Relaxed structures from a DFT study of these cases:
- a 2-atom Pt cluster on TiN(111), with a full layer of F in the places of the next N
- a single Pt adatom on TiN(111), with a full layer of F in the places of the next N
- a 3-atom Pt cluster on TiN(111), with a full layer of F in the places of the next N

They can include metastable forms and reference structures, such as a clean host or a free molecule. Learned potentials proposed many of the starting structures, and made any amorphous part.

A slab (F12N36O12Pt3Ti48, net moment 0.1 μB), relaxed in PBEsol with the first 48 atoms held:
111
Lattice="10.3475 0 0 -5.1737 8.9612 0 0 0 27.9" pbc="T T F"
O 1.725 0 2
O 6.898 0 2
O -0.862 1.494 2
O 4.311 1.494 2
O 1.725 2.987 2
O 6.898 2.987 2
O -0.862 4.481 2
O 4.311 4.481 2
O -3.449 5.974 2
O 1.725 5.974 2
O -0.862 7.468 2
O 4.311 7.468 2
Ti 3.449 0 2.95
Ti 8.623 0 2.95
Ti 0.862 1.494 2.95
Ti 6.036 1.494 2.95
Ti -1.725 2.987 2.95
Ti 3.449 2.987 2.95
Ti 0.862 4.481 2.95
Ti 6.036 4.481 2.95
Ti -1.725 5.974 2.95
Ti 3.449 5.974 2.95
Ti -4.312 7.468 2.95
Ti 0.862 7.468 2.95
N 0 0 4.17
N 5.174 0 4.17
N 2.587 1.494 4.17
N 7.761 1.494 4.17
N 0 2.987 4.17
N 5.174 2.987 4.17
N -2.587 4.481 4.17
N 2.587 4.481 4.17
N 0 5.974 4.17
N 5.174 5.974 4.17
N -2.587 7.468 4.17
N 2.587 7.468 4.17
Ti 1.725 0 5.389
Ti 6.898 0 5.389
Ti -0.862 1.494 5.389
Ti 4.311 1.494 5.389
Ti 1.725 2.987 5.389
Ti 6.898 2.987 5.389
Ti -0.862 4.481 5.389
Ti 4.311 4.481 5.389
Ti -3.449 5.974 5.389
Ti 1.725 5.974 5.389
Ti -0.862 7.468 5.389
Ti 4.311 7.468 5.389
N 8.615 0.024 6.58
N 0.869 1.492 6.608
N 6.031 1.494 6.61
N -1.725 2.993 6.609
N 3.448 2.982 6.604
N 0.866 4.46 6.585
N 6.023 4.504 6.583
N -1.726 5.977 6.61
N 3.451 5.975 6.604
N -4.305 7.472 6.615
N 0.854 7.465 6.603
N -1.713 8.943 6.597
Ti 10.311 0.004 7.798
Ti 2.626 1.428 7.84
Ti 7.754 1.504 7.848
Ti 5.189 3.02 7.801
Ti 2.547 4.474 7.849
Ti 7.716 4.487 7.808
Ti 0.03 5.907 7.824
Ti 2.597 7.509 7.772
Ti 0.024 3.001 7.858
Ti 5.168 5.996 7.861
Ti -2.565 7.499 7.891
Ti -0.033 8.951 7.878
N 1.71 0.009 9.048
N -0.862 1.506 9.046
N 4.307 1.513 9.046
N 1.736 2.958 9.011
N 6.897 3.002 9.031
N -0.889 4.477 9.02
N 4.305 4.484 9.027
N 1.73 5.984 8.978
N -0.824 7.426 9.033
N 1.705 8.959 9.039
N -3.439 5.993 9.07
N 4.323 7.461 9.055
Ti 0.895 7.399 10.047
Ti 0.872 1.502 10.064
Ti 6.006 1.531 10.078
Ti 3.412 3.023 10.062
Ti -1.728 3.053 10.122
Ti 3.369 5.942 10.092
Ti -1.691 5.971 10.094
Ti 3.448 8.944 10.096
Ti 6.065 4.484 10.156
Ti -4.233 7.528 10.175
F 10.293 0.052 11.35
F 7.748 1.416 11.325
F 2.734 4.476 11.325
F 5.055 5.98 11.311
F 2.575 7.462 11.345
F -0.008 2.93 11.389
F 5.1 2.939 11.37
F 0.258 5.914 11.37
F 5.301 0.006 11.474
F 2.504 1.616 11.467
Pt -2.569 4.513 12.136
Ti 3.577 0.242 12.299
Pt -2.521 7.155 12.274
Ti -0.103 4.547 12.709
F 0.972 3.653 13.795
F 3.741 0.717 13.977
Pt -1.382 5.707 14.196
